Relaxed point defects in SnO2 (Pbcn)

Each is one defect in a periodic cell, named by the atoms that it adds and removes. Nearby atoms may have rearranged, and its site needn't be the most stable one. Unless it was free, the lattice is the bulk crystal's, which may come from another functional.

N in place of one O atom (NO63Sn32, charge +1), loosely relaxed in r2SCAN+rVV10:
96
Lattice="9.4406 -5.7273 0 9.4406 5.7273 0 0 -5.7273 10.4534" pbc="T T T"
O 8.12 -3.485 0.348
O 3.628 -0.594 0.425
O 8.378 -0.623 0.446
O 13.067 -0.602 0.419
O 17.761 -0.642 0.392
O 8.139 2.251 0.406
O 12.89 2.259 0.442
O 12.714 -3.52 0.537
Sn 7.075 -1.924 1.23
Sn 9.361 -4.812 1.272
Sn 2.35 -1.884 1.309
Sn 16.494 -1.924 1.319
Sn 11.714 -1.827 1.301
Sn 4.696 0.971 1.322
Sn 9.433 1.003 1.319
Sn 14.175 0.96 1.321
O 6.115 -3.462 2.229
O 1.098 -0.552 2.21
O 5.844 -0.623 2.192
O 15.231 -0.612 2.218
O 5.969 2.254 2.224
O 10.688 2.325 2.231
N 10.224 -3.201 2.334
O 10.627 -0.418 2.253
O 8.925 -2.536 2.84
O 8.28 -5.227 3.007
O 13.043 -5.089 3.036
O 17.618 -2.298 3.016
O 3.482 -2.244 3.003
O 12.808 -2.243 3.012
O 8.326 0.542 3.028
O 13.115 0.652 3.049
Sn 9.442 -6.706 3.923
Sn 11.723 -3.78 3.933
Sn 14.118 -0.977 3.925
Sn 4.732 -0.942 3.907
Sn 7.079 1.897 3.932
Sn 11.826 1.953 3.917
Sn 7.091 -3.947 3.968
Sn 9.562 -0.858 3.964
O 6.172 -2.2 4.668
O 5.783 -5.156 4.849
O 10.511 -5.126 4.828
O 15.413 -2.263 4.806
O 1.294 -2.234 4.828
O 5.812 0.596 4.817
O 10.724 -2.207 4.898
O 10.564 0.684 4.862
O 13.094 -6.361 5.634
O 8.331 -6.317 5.627
O 8.198 -3.471 5.614
O 12.867 -3.475 5.635
O 17.611 -3.455 5.638
O 3.493 -3.433 5.629
O 8.378 -0.589 5.618
O 13.053 -0.608 5.652
Sn 7.057 -7.618 6.52
Sn 9.449 -4.776 6.55
Sn 14.14 -4.777 6.517
Sn 7.093 -1.894 6.502
Sn 11.811 -7.634 6.555
Sn 4.688 -4.779 6.553
Sn 11.811 -1.914 6.584
Sn 9.437 0.983 6.563
O 5.792 -6.324 7.444
O 10.529 -6.33 7.434
O 1.274 -3.455 7.444
O 5.993 -3.461 7.384
O 15.406 -3.464 7.4
O 5.808 -0.609 7.416
O 10.529 -0.593 7.445
O 10.703 -3.47 7.464
O 8.144 -7.974 8.237
O 13.062 -5.123 8.247
O 17.769 -5.13 8.242
O 8.152 -2.257 8.233
O 12.894 -7.996 8.279
O 3.608 -5.105 8.275
O 8.328 -5.115 8.252
O 12.891 -2.263 8.285
Sn 9.416 -6.667 9.133
Sn 14.154 -6.668 9.147
Sn 7.052 -3.8 9.128
Sn 16.484 -3.823 9.099
Sn 9.431 -0.972 9.133
Sn 4.702 -6.66 9.158
Sn 2.33 -3.807 9.175
Sn 11.801 -3.828 9.175
O 5.955 -7.989 10.024
O 10.686 -7.953 10.02
O 1.055 -5.127 10.043
O 15.241 -5.116 10.05
O 5.787 -5.097 10.054
O 10.512 -5.117 10.059
O 5.943 -2.275 10.058
O 10.7 -2.261 10.058

N in place of one O atom (NO63Sn32, charge +3), loosely relaxed in r2SCAN+rVV10:
96
Lattice="9.4406 -5.7273 0 9.4406 5.7273 0 0 -5.7273 10.4534" pbc="T T T"
O 17.736 -0.717 0.337
O 8.221 -3.499 0.416
O 3.628 -0.606 0.38
O 8.363 -0.595 0.393
O 13.097 -0.535 0.358
O 8.097 2.246 0.396
O 12.894 2.272 0.381
O 12.709 -3.505 0.574
Sn 9.295 -4.963 1.235
Sn 11.806 -1.735 1.218
Sn 2.361 -1.897 1.281
Sn 7.132 -1.915 1.281
Sn 16.43 -1.95 1.281
Sn 4.733 0.943 1.251
Sn 9.428 1.013 1.253
Sn 14.181 1.009 1.291
O 6.022 -3.445 2.214
O 5.887 -0.601 2.155
O 10.501 -0.558 2.157
O 15.196 -0.619 2.186
O 5.874 2.286 2.228
O 10.682 2.311 2.191
O 10.558 -6.246 2.25
O 3.692 0.427 2.916
O 8.318 -5.161 2.987
O 3.463 -2.278 2.992
O 8.267 -2.298 2.981
O 17.555 -2.268 2.977
O 12.712 -2.134 3.035
O 13.067 0.62 2.999
O 8.302 0.659 2.961
N 11.459 -2.797 3.463
Sn 4.839 -1.063 3.833
Sn 9.349 -6.752 3.935
Sn 7.123 -3.82 3.918
Sn 9.362 -0.838 3.859
Sn 7.031 1.925 3.907
Sn 11.798 1.93 3.901
Sn 14.191 -0.874 3.95
Sn 12.082 -4.581 4.355
O 10.865 -2.108 4.551
O 5.812 -5.071 4.832
O 10.318 -5.143 4.832
O 6.043 -2.276 4.817
O 1.272 -2.228 4.807
O 15.394 -2.249 4.815
O 5.772 0.592 4.782
O 10.502 0.649 4.787
O 12.957 -6.217 5.497
O 8.271 -6.329 5.635
O 17.587 -3.459 5.61
O 3.463 -3.413 5.626
O 8.233 -3.436 5.606
O 8.347 -0.596 5.609
O 13.048 -0.566 5.623
O 13.007 -3.451 5.705
Sn 7.057 -7.638 6.546
Sn 7.126 -1.93 6.527
Sn 11.858 -1.906 6.533
Sn 9.433 0.976 6.516
Sn 11.775 -7.654 6.553
Sn 9.355 -4.793 6.59
Sn 14.277 -4.788 6.577
Sn 4.698 -4.745 6.557
O 10.75 -3.494 7.334
O 5.776 -6.338 7.42
O 10.512 -6.337 7.43
O 6.002 -3.467 7.405
O 5.803 -0.663 7.388
O 10.518 -0.644 7.354
O 1.266 -3.486 7.452
O 15.46 -3.464 7.456
O 8.191 -8.009 8.238
O 17.794 -5.158 8.226
O 13.088 -5.139 8.207
O 8.18 -2.306 8.233
O 12.895 -2.271 8.246
O 12.855 -7.974 8.283
O 3.614 -5.117 8.275
O 8.311 -5.149 8.275
Sn 4.73 -6.715 9.142
Sn 9.427 -6.697 9.147
Sn 14.174 -6.67 9.121
Sn 7.046 -3.827 9.128
Sn 11.814 -3.834 9.115
Sn 16.559 -3.829 9.143
Sn 9.454 -1.003 9.08
Sn 2.34 -3.833 9.183
O 6.024 -8.008 10.042
O 5.794 -5.133 10.016
O 10.546 -5.133 10.018
O 15.287 -5.13 10.037
O 5.897 -2.313 10.036
O 10.696 -2.285 10.024
O 10.654 -8.021 10.103
O 1.062 -5.163 10.059

N in place of one O atom (NO63Sn32, charge +2, atomic moments summing to 0.8 μB), loosely relaxed in r2SCAN+rVV10:
96
Lattice="9.4406 -5.7273 0 9.4406 5.7273 0 0 -5.7273 10.4534" pbc="T T T"
O 8.087 -3.473 0.358
O 17.726 -0.674 0.361
O 3.616 -0.586 0.426
O 13.097 -0.564 0.39
O 8.127 2.233 0.408
O 12.884 2.263 0.442
O 8.373 -0.641 0.465
O 12.71 -3.508 0.551
Sn 9.284 -4.862 1.238
Sn 6.997 -1.899 1.181
Sn 2.336 -1.882 1.302
Sn 16.474 -1.946 1.318
Sn 11.809 -1.772 1.28
Sn 4.696 0.97 1.314
Sn 9.432 0.996 1.319
Sn 14.185 0.98 1.313
O 10.513 -6.269 2.196
O 6.103 -3.443 2.231
O 5.831 -0.609 2.2
O 15.22 -0.613 2.214
O 10.628 -0.468 2.242
O 5.958 2.247 2.235
O 10.689 2.313 2.232
N 10.088 -3.229 2.372
O 8.983 -2.549 2.842
O 8.252 -5.221 3.007
O 13.036 -5.091 3.032
O 17.616 -2.299 3.008
O 3.48 -2.231 2.995
O 12.805 -2.248 3.01
O 8.345 0.531 3.037
O 13.112 0.651 3.041
Sn 9.435 -6.703 3.917
Sn 14.122 -0.969 3.933
Sn 4.727 -0.943 3.919
Sn 7.087 1.895 3.936
Sn 11.838 1.973 3.918
Sn 7.045 -3.963 3.978
Sn 11.818 -3.786 3.995
Sn 9.6 -0.829 3.991
O 6.159 -2.206 4.672
O 10.499 -5.08 4.784
O 15.42 -2.256 4.802
O 1.3 -2.213 4.826
O 5.812 0.596 4.812
O 5.767 -5.165 4.867
O 10.754 -2.216 4.878
O 10.584 0.706 4.877
O 8.338 -6.305 5.623
O 13.08 -6.334 5.634
O 8.207 -3.461 5.578
O 3.495 -3.412 5.636
O 17.616 -3.443 5.637
O 8.392 -0.589 5.619
O 12.912 -3.449 5.665
O 13.041 -0.598 5.65
Sn 7.057 -7.603 6.521
Sn 9.445 -4.768 6.545
Sn 14.165 -4.78 6.529
Sn 7.103 -1.901 6.493
Sn 11.81 -7.622 6.563
Sn 4.67 -4.769 6.565
Sn 11.81 -1.901 6.594
Sn 9.434 1.001 6.571
O 5.778 -6.318 7.443
O 10.526 -6.321 7.442
O 5.993 -3.462 7.379
O 15.419 -3.458 7.393
O 5.823 -0.615 7.405
O 10.528 -0.583 7.439
O 10.71 -3.472 7.453
O 1.26 -3.434 7.465
O 8.142 -7.967 8.245
O 13.077 -5.12 8.246
O 17.771 -5.135 8.242
O 8.155 -2.274 8.221
O 12.866 -7.978 8.307
O 3.593 -5.092 8.285
O 8.331 -5.118 8.25
O 12.879 -2.262 8.287
Sn 4.677 -6.654 9.148
Sn 9.416 -6.671 9.145
Sn 14.18 -6.668 9.127
Sn 7.048 -3.811 9.125
Sn 16.486 -3.826 9.087
Sn 9.429 -0.989 9.116
Sn 2.311 -3.805 9.191
Sn 11.802 -3.837 9.172
O 5.914 -8.005 9.995
O 1.033 -5.13 10.048
O 15.255 -5.117 10.046
O 10.656 -7.976 10.109
O 5.792 -5.119 10.057
O 10.519 -5.134 10.067
O 5.928 -2.295 10.056
O 10.69 -2.272 10.053

N in place of one O atom (NO127Sn64, charge -1), relaxed in r2SCAN+rVV10:
192
Lattice="-9.4406 0 -10.4534 -9.4406 0 10.4534 -9.4406 11.4546 0" pbc="T T T"
Sn -11.805 3.816 -9.155
Sn -9.394 1.007 -9.126
Sn -14.164 6.683 -9.146
Sn -16.525 9.543 -9.144
O -13.08 5.122 -8.258
O -17.605 7.971 -8.25
O -12.904 2.26 -8.248
O -17.797 10.818 -8.244
O -10.561 0.584 -7.427
O -10.78 3.516 -7.405
O -15.251 6.334 -7.429
O -15.424 9.192 -7.432
Sn -11.798 1.909 -6.536
Sn -14.156 4.773 -6.535
Sn -16.518 7.641 -6.532
Sn -18.883 10.513 -6.53
O -13.077 0.609 -5.637
O -8.34 0.581 -5.601
O -12.91 3.46 -5.623
O -8.178 3.492 -5.587
O -17.792 6.337 -5.638
O -13.07 6.336 -5.635
O -17.616 9.192 -5.634
O -12.888 9.197 -5.637
O -15.434 2.257 -4.823
O -10.718 2.252 -4.813
O -15.253 5.123 -4.822
O -10.526 5.118 -4.831
O -20.158 7.983 -4.818
O -15.432 7.981 -4.812
O -19.975 10.843 -4.806
O -15.24 10.834 -4.814
Sn -14.162 0.957 -3.923
Sn -9.438 0.955 -3.917
Sn -4.732 0.959 -3.931
Sn -16.525 3.82 -3.926
Sn -11.798 3.823 -3.926
Sn -7.075 3.815 -3.917
Sn -18.884 6.684 -3.924
Sn -14.161 6.677 -3.917
Sn -9.439 6.669 -3.928
Sn -21.245 9.545 -3.921
Sn -16.526 9.548 -3.923
Sn -11.802 9.547 -3.919
O -17.607 2.255 -3.037
O -12.888 2.257 -3.024
O -8.174 2.258 -3.008
O -17.794 5.128 -3.034
O -13.073 5.12 -3.018
O -8.344 5.126 -3.012
O -22.334 7.987 -3.022
O -17.614 7.987 -3.024
O -12.892 7.985 -3.021
O -22.514 10.848 -3.024
O -17.79 10.846 -3.013
O -13.073 10.852 -3.028
O -15.251 0.608 -2.213
O -10.53 0.611 -2.2
O -5.812 0.612 -2.206
O -15.418 3.471 -2.229
O -10.71 3.477 -2.207
O -5.988 3.474 -2.2
O -19.976 6.34 -2.208
O -15.255 6.337 -2.202
O -10.531 6.34 -2.205
O -20.154 9.202 -2.203
O -15.431 9.203 -2.206
O -10.712 9.209 -2.2
Sn -16.516 1.919 -1.311
Sn -11.802 1.916 -1.309
Sn -7.08 1.913 -1.305
Sn -18.88 4.782 -1.311
Sn -14.174 4.771 -1.297
Sn -9.441 4.779 -1.308
Sn -21.242 7.642 -1.308
Sn -16.521 7.645 -1.308
Sn -11.8 7.644 -1.304
Sn -23.603 10.51 -1.307
Sn -18.883 10.506 -1.305
Sn -14.16 10.507 -1.312
O -17.587 3.499 -0.462
O -17.785 0.608 -0.434
O -13.064 0.606 -0.409
O -8.351 0.612 -0.406
O -3.638 0.612 -0.415
O -12.878 3.483 -0.415
O -8.171 3.476 -0.408
O -3.463 3.479 -0.416
O -22.512 6.342 -0.409
O -13.076 6.341 -0.414
O -8.351 6.339 -0.409
O -17.804 6.357 -0.42
O -22.333 9.201 -0.413
O -17.61 9.207 -0.41
O -12.884 9.211 -0.41
O -8.173 9.2 -0.411
O -20.179 2.256 0.398
O -15.382 2.27 0.363
O -10.707 2.263 0.405
O -5.993 2.258 0.411
O -19.964 5.122 0.412
O -15.26 5.115 0.422
O -10.53 5.124 0.408
O -5.816 5.125 0.407
O -24.873 7.984 0.407
O -20.153 7.991 0.407
O -15.431 7.99 0.408
O -10.706 7.991 0.408
O -24.691 10.842 0.41
O -19.97 10.848 0.411
O -15.253 10.853 0.403
O -10.516 10.875 0.422
Sn -14.169 0.96 1.308
Sn -9.444 0.958 1.306
Sn -4.72 0.954 1.304
Sn -16.546 3.789 1.329
Sn -11.803 3.822 1.306
Sn -7.083 3.82 1.305
Sn -18.879 6.694 1.309
Sn -14.162 6.68 1.306
Sn -9.441 6.682 1.306
Sn -21.246 9.545 1.306
Sn -16.521 9.553 1.305
Sn -11.786 9.565 1.306
O -12.875 2.253 2.198
O -8.172 2.26 2.203
N -17.673 2.351 2.246
O -13.052 5.138 2.205
O -8.352 5.121 2.203
O -17.753 5.209 2.215
O -22.33 7.982 2.205
O -17.617 8.016 2.204
O -12.886 7.993 2.193
O -22.503 10.848 2.198
O -13.081 10.846 2.2
O -17.791 10.858 2.203
O -15.224 0.601 3.032
O -10.529 0.614 3.023
O -5.814 0.611 3.019
O -15.377 3.491 3.036
O -10.708 3.476 3.021
O -5.994 3.477 3.021
O -19.969 6.342 3.024
O -10.528 6.34 3.022
O -15.228 6.364 3.035
O -20.152 9.204 3.022
O -15.434 9.209 3.022
O -10.709 9.197 3.025
Sn -16.558 1.922 3.878
Sn -11.801 1.916 3.921
Sn -7.081 1.914 3.917
Sn -18.856 4.753 3.892
Sn -14.151 4.786 3.924
Sn -9.442 4.78 3.919
Sn -21.234 7.636 3.921
Sn -16.525 7.643 3.915
Sn -11.803 7.646 3.912
Sn -23.596 10.505 3.916
Sn -18.882 10.507 3.917
Sn -14.164 10.507 3.92
O -13.058 0.606 4.823
O -8.351 0.611 4.813
O -12.88 3.477 4.822
O -8.171 3.476 4.811
O -17.789 6.342 4.814
O -13.061 6.342 4.823
O -17.614 9.204 4.815
O -12.895 9.202 4.816
O -15.452 2.245 5.623
O -10.707 2.259 5.635
O -15.242 5.126 5.647
O -10.531 5.122 5.634
O -20.151 7.985 5.641
O -15.432 7.989 5.635
O -19.971 10.847 5.632
O -15.255 10.849 5.635
Sn -9.441 0.952 6.532
Sn -11.801 3.819 6.535
Sn -14.163 6.685 6.532
Sn -16.527 9.545 6.532
O -12.896 2.258 7.426
O -13.069 5.127 7.432
O -17.613 7.981 7.427
O -17.799 10.844 7.425
O -10.539 0.612 8.24
O -10.714 3.479 8.245
O -15.433 9.203 8.247
O -15.25 6.345 8.252
Sn -11.805 1.916 9.143
Sn -14.163 4.785 9.145
Sn -16.526 7.646 9.145
Sn -18.883 10.519 9.157

N in place of one O atom (NO127Sn64, atomic moments summing to 0.7 μB), loosely relaxed in r2SCAN+rVV10:
192
Lattice="-9.4406 0 -10.4534 -9.4406 0 10.4534 -9.4406 11.4546 0" pbc="T T T"
Sn -9.479 0.918 -9.168
Sn -11.794 3.805 -9.156
Sn -14.157 6.675 -9.148
Sn -16.522 9.536 -9.146
O -17.803 10.824 -8.257
O -12.88 2.254 -8.245
O -13.06 5.11 -8.248
O -17.606 7.972 -8.249
O -10.648 3.434 -7.457
O -10.551 0.576 -7.43
O -15.244 6.33 -7.432
O -15.429 9.193 -7.43
Sn -11.79 1.899 -6.531
Sn -14.159 4.771 -6.534
Sn -16.516 7.633 -6.534
Sn -18.876 10.497 -6.527
O -12.867 3.477 -5.652
O -13.071 0.609 -5.632
O -8.344 0.595 -5.619
O -8.171 3.481 -5.629
O -17.787 6.332 -5.639
O -13.069 6.332 -5.637
O -17.608 9.19 -5.635
O -12.892 9.196 -5.635
O -15.425 2.258 -4.818
O -10.704 2.253 -4.816
O -15.245 5.113 -4.816
O -10.532 5.122 -4.816
O -20.15 7.983 -4.814
O -15.43 7.981 -4.816
O -19.972 10.843 -4.813
O -15.248 10.841 -4.814
Sn -9.434 0.944 -3.916
Sn -4.719 0.946 -3.92
Sn -14.164 0.95 -3.917
Sn -16.521 3.813 -3.917
Sn -11.796 3.811 -3.92
Sn -7.08 3.821 -3.916
Sn -18.877 6.68 -3.924
Sn -14.16 6.678 -3.922
Sn -9.44 6.684 -3.914
Sn -21.244 9.544 -3.919
Sn -16.524 9.542 -3.92
Sn -11.802 9.543 -3.921
O -17.609 2.252 -3.028
O -12.886 2.253 -3.025
O -8.169 2.256 -3.02
O -17.789 5.123 -3.029
O -13.066 5.118 -3.029
O -8.352 5.122 -3.02
O -22.332 7.983 -3.023
O -17.609 7.981 -3.021
O -12.889 7.98 -3.024
O -22.514 10.847 -3.02
O -17.789 10.842 -3.014
O -13.071 10.843 -3.019
O -15.251 0.609 -2.2
O -10.529 0.606 -2.202
O -5.808 0.605 -2.203
O -15.421 3.464 -2.204
O -10.711 3.47 -2.202
O -5.991 3.472 -2.201
O -19.969 6.335 -2.205
O -15.249 6.333 -2.206
O -10.53 6.332 -2.202
O -20.153 9.199 -2.203
O -15.43 9.197 -2.203
O -10.71 9.193 -2.208
Sn -16.531 1.911 -1.305
Sn -11.799 1.908 -1.306
Sn -7.077 1.908 -1.305
Sn -18.88 4.774 -1.314
Sn -14.155 4.776 -1.315
Sn -9.438 4.773 -1.304
Sn -21.241 7.639 -1.309
Sn -16.518 7.636 -1.305
Sn -11.8 7.636 -1.308
Sn -23.605 10.502 -1.305
Sn -18.88 10.499 -1.303
Sn -14.162 10.5 -1.303
O -17.801 0.595 -0.426
O -13.074 0.609 -0.408
O -8.351 0.608 -0.408
O -3.633 0.606 -0.411
O -17.59 3.496 -0.436
O -12.898 3.465 -0.408
O -8.168 3.468 -0.409
O -3.455 3.471 -0.413
O -22.507 6.334 -0.409
O -17.794 6.338 -0.408
O -13.068 6.332 -0.412
O -8.35 6.332 -0.408
O -22.331 9.198 -0.41
O -17.61 9.196 -0.408
O -12.891 9.193 -0.408
O -8.17 9.192 -0.411
O -20.169 2.244 0.391
O -15.467 2.227 0.437
O -10.712 2.256 0.409
O -5.989 2.255 0.412
O -19.963 5.114 0.411
O -15.242 5.124 0.402
O -10.53 5.115 0.41
O -5.807 5.117 0.412
O -24.87 7.979 0.41
O -20.153 7.982 0.409
O -15.43 7.982 0.412
O -10.712 7.978 0.41
O -24.688 10.839 0.414
O -19.971 10.846 0.411
O -15.252 10.846 0.412
O -10.544 10.828 0.39
Sn -14.16 0.946 1.313
Sn -9.44 0.952 1.308
Sn -4.717 0.952 1.307
Sn -16.516 3.849 1.306
Sn -11.803 3.815 1.309
Sn -7.08 3.814 1.307
Sn -18.883 6.684 1.309
Sn -14.155 6.681 1.305
Sn -9.44 6.675 1.307
Sn -21.243 9.542 1.306
Sn -16.522 9.544 1.308
Sn -11.805 9.533 1.312
N -17.614 2.248 2.183
O -12.886 2.25 2.202
O -8.167 2.254 2.205
O -17.785 5.149 2.217
O -13.065 5.124 2.201
O -8.349 5.116 2.204
O -22.329 7.978 2.204
O -17.613 7.988 2.205
O -12.889 7.98 2.209
O -22.508 10.842 2.206
O -17.791 10.848 2.204
O -13.073 10.843 2.201
O -15.244 0.602 3.029
O -10.53 0.606 3.023
O -5.806 0.609 3.023
O -15.411 3.484 3.028
O -10.709 3.47 3.022
O -5.986 3.469 3.022
O -19.979 6.331 3.025
O -15.245 6.34 3.021
O -10.528 6.331 3.024
O -20.152 9.196 3.022
O -15.43 9.201 3.023
O -10.707 9.192 3.024
Sn -16.506 1.909 3.942
Sn -11.8 1.91 3.921
Sn -7.077 1.909 3.921
Sn -18.878 4.788 3.928
Sn -14.155 4.777 3.921
Sn -9.438 4.772 3.921
Sn -21.242 7.64 3.923
Sn -16.519 7.639 3.917
Sn -11.794 7.637 3.923
Sn -23.602 10.499 3.921
Sn -18.879 10.501 3.919
Sn -14.158 10.503 3.921
O -13.069 0.605 4.819
O -8.35 0.607 4.815
O -12.886 3.472 4.818
O -8.166 3.47 4.817
O -17.793 6.343 4.824
O -13.068 6.335 4.819
O -17.609 9.198 4.815
O -12.889 9.197 4.817
O -15.428 2.257 5.65
O -10.71 2.255 5.636
O -15.249 5.122 5.639
O -10.528 5.12 5.635
O -20.152 7.983 5.637
O -15.43 7.983 5.634
O -19.971 10.844 5.633
O -15.25 10.846 5.636
Sn -9.44 0.951 6.531
Sn -11.8 3.818 6.53
Sn -14.162 6.68 6.534
Sn -16.52 9.541 6.531
O -12.894 2.256 7.425
O -13.07 5.121 7.431
O -17.608 7.983 7.433
O -17.791 10.843 7.419
O -10.535 0.602 8.242
O -10.714 3.472 8.244
O -15.431 9.198 8.249
O -15.249 6.334 8.251
Sn -11.808 1.91 9.136
Sn -14.16 4.775 9.147
Sn -16.519 7.636 9.149
Sn -18.875 10.494 9.132
